Relaxed structures from a DFT study of Be on W's site in W (Im-3m)

They can include metastable forms and reference structures, such as a clean host or a free molecule. Learned potentials proposed many of the starting structures, and made any amorphous part.

A periodic cell (BeW215), relaxed in r2SCAN:
216
Lattice="-9.507 9.507 9.507 9.507 -9.507 9.507 9.507 9.507 -9.507" pbc="T T T"
W 7.924 7.924 -7.924
W 6.343 6.343 -6.343
W 9.507 6.341 -6.341
W 6.341 9.507 -6.341
W 4.753 4.753 -4.753
W 7.923 4.757 -4.757
W 11.091 4.757 -4.757
W 4.757 7.923 -4.757
W 7.924 7.924 -4.753
W 4.757 11.091 -4.757
W 3.164 3.164 -3.164
W 6.334 3.168 -3.168
W 9.507 3.169 -3.169
W 12.68 3.168 -3.168
W 3.168 6.334 -3.168
W 6.339 6.339 -3.173
W 9.507 6.339 -3.171
W 3.169 9.507 -3.169
W 6.339 9.507 -3.171
W 3.168 12.68 -3.168
W 1.583 1.583 -1.583
W 4.754 1.583 -1.583
W 7.922 1.584 -1.584
W 11.092 1.584 -1.584
W 14.26 1.583 -1.583
W 1.583 4.754 -1.583
W 4.75 4.75 -1.584
W 7.921 4.753 -1.586
W 11.093 4.753 -1.586
W 1.584 7.922 -1.584
W 4.753 7.921 -1.586
W 7.923 7.923 -1.585
W 1.584 11.092 -1.584
W 4.753 11.093 -1.586
W 1.583 14.26 -1.583
Be 0 0 0
W 3.122 0 0
W 6.326 0 0
W 9.507 0 0
W 12.688 0 0
W 15.892 0 0
W 0 3.122 0
W 3.166 3.166 0
W 6.336 3.168 0
W 9.507 3.169 0
W 12.678 3.168 0
W 0 6.326 0
W 3.168 6.336 0
W 6.338 6.338 0
W 9.507 6.338 0
W 0 9.507 0
W 3.169 9.507 0
W 6.338 9.507 0
W 0 12.688 0
W 3.168 12.678 0
W 0 15.892 0
W 1.583 -1.583 1.583
W 4.754 -1.583 1.583
W 7.922 -1.584 1.584
W 11.092 -1.584 1.584
W 14.26 -1.583 1.583
W -1.583 1.583 1.583
W 1.583 1.583 1.583
W 4.754 1.583 1.583
W 7.922 1.584 1.584
W 11.092 1.584 1.584
W 14.26 1.583 1.583
W -1.583 4.754 1.583
W 1.583 4.754 1.583
W 4.75 4.75 1.584
W 7.921 4.753 1.586
W 11.093 4.753 1.586
W -1.584 7.922 1.584
W 1.584 7.922 1.584
W 4.753 7.921 1.586
W 7.923 7.923 1.585
W -1.584 11.092 1.584
W 1.584 11.092 1.584
W 4.753 11.093 1.586
W -1.583 14.26 1.583
W 1.583 14.26 1.583
W 0 0 3.122
W 3.164 -3.164 3.164
W 6.334 -3.168 3.168
W 9.507 -3.169 3.169
W 12.68 -3.168 3.168
W 3.166 0 3.166
W 6.336 0 3.168
W 9.507 0 3.169
W 12.678 0 3.168
W -3.164 3.164 3.164
W 0 3.166 3.166
W 3.164 3.164 3.164
W 6.334 3.168 3.168
W 9.507 3.169 3.169
W 12.68 3.168 3.168
W -3.168 6.334 3.168
W 0 6.336 3.168
W 3.168 6.334 3.168
W 6.339 6.339 3.173
W 9.507 6.339 3.171
W -3.169 9.507 3.169
W 0 9.507 3.169
W 3.169 9.507 3.169
W 6.339 9.507 3.171
W -3.168 12.68 3.168
W 0 12.678 3.168
W 3.168 12.68 3.168
W 4.753 -4.753 4.753
W 7.923 -4.757 4.757
W 11.091 -4.757 4.757
W 1.583 -1.583 4.754
W 4.75 -1.584 4.75
W 7.921 -1.586 4.753
W 11.093 -1.586 4.753
W -1.583 1.583 4.754
W 1.583 1.583 4.754
W 4.75 1.584 4.75
W 7.921 1.586 4.753
W 11.093 1.586 4.753
W -4.753 4.753 4.753
W -1.584 4.75 4.75
W 1.584 4.75 4.75
W 4.753 4.753 4.753
W 7.923 4.757 4.757
W 11.091 4.757 4.757
W -4.757 7.923 4.757
W -1.586 7.921 4.753
W 1.586 7.921 4.753
W 4.757 7.923 4.757
W 7.924 7.924 4.753
W -4.757 11.091 4.757
W -1.586 11.093 4.753
W 1.586 11.093 4.753
W 4.757 11.091 4.757
W 6.343 -6.343 6.343
W 9.507 -6.341 6.341
W 3.168 -3.168 6.334
W 6.339 -3.173 6.339
W 9.507 -3.171 6.339
W 0 0 6.326
W 3.168 0 6.336
W 6.338 0 6.338
W 9.507 0 6.338
W -3.168 3.168 6.334
W 0 3.168 6.336
W 3.168 3.168 6.334
W 6.339 3.173 6.339
W 9.507 3.171 6.339
W -6.343 6.343 6.343
W -3.173 6.339 6.339
W 0 6.338 6.338
W 3.173 6.339 6.339
W 6.343 6.343 6.343
W 9.507 6.341 6.341
W -6.341 9.507 6.341
W -3.171 9.507 6.339
W 0 9.507 6.338
W 3.171 9.507 6.339
W 6.341 9.507 6.341
W 7.924 -7.924 7.924
W 4.757 -4.757 7.923
W 7.924 -4.753 7.924
W 1.584 -1.584 7.922
W 4.753 -1.586 7.921
W 7.923 -1.585 7.923
W -1.584 1.584 7.922
W 1.584 1.584 7.922
W 4.753 1.586 7.921
W 7.923 1.585 7.923
W -4.757 4.757 7.923
W -1.586 4.753 7.921
W 1.586 4.753 7.921
W 4.757 4.757 7.923
W 7.924 4.753 7.924
W -7.924 7.924 7.924
W -4.753 7.924 7.924
W -1.585 7.923 7.923
W 1.585 7.923 7.923
W 4.753 7.924 7.924
W 7.924 7.924 7.924
W 6.341 -6.341 9.507
W 3.169 -3.169 9.507
W 6.339 -3.171 9.507
W 0 0 9.507
W 3.169 0 9.507
W 6.338 0 9.507
W -3.169 3.169 9.507
W 0 3.169 9.507
W 3.169 3.169 9.507
W 6.339 3.171 9.507
W -6.341 6.341 9.507
W -3.171 6.339 9.507
W 0 6.338 9.507
W 3.171 6.339 9.507
W 6.341 6.341 9.507
W 4.757 -4.757 11.091
W 1.584 -1.584 11.092
W 4.753 -1.586 11.093
W -1.584 1.584 11.092
W 1.584 1.584 11.092
W 4.753 1.586 11.093
W -4.757 4.757 11.091
W -1.586 4.753 11.093
W 1.586 4.753 11.093
W 4.757 4.757 11.091
W 3.168 -3.168 12.68
W 0 0 12.688
W 3.168 0 12.678
W -3.168 3.168 12.68
W 0 3.168 12.678
W 3.168 3.168 12.68
W 1.583 -1.583 14.26
W -1.583 1.583 14.26
W 1.583 1.583 14.26
W 0 0 15.892
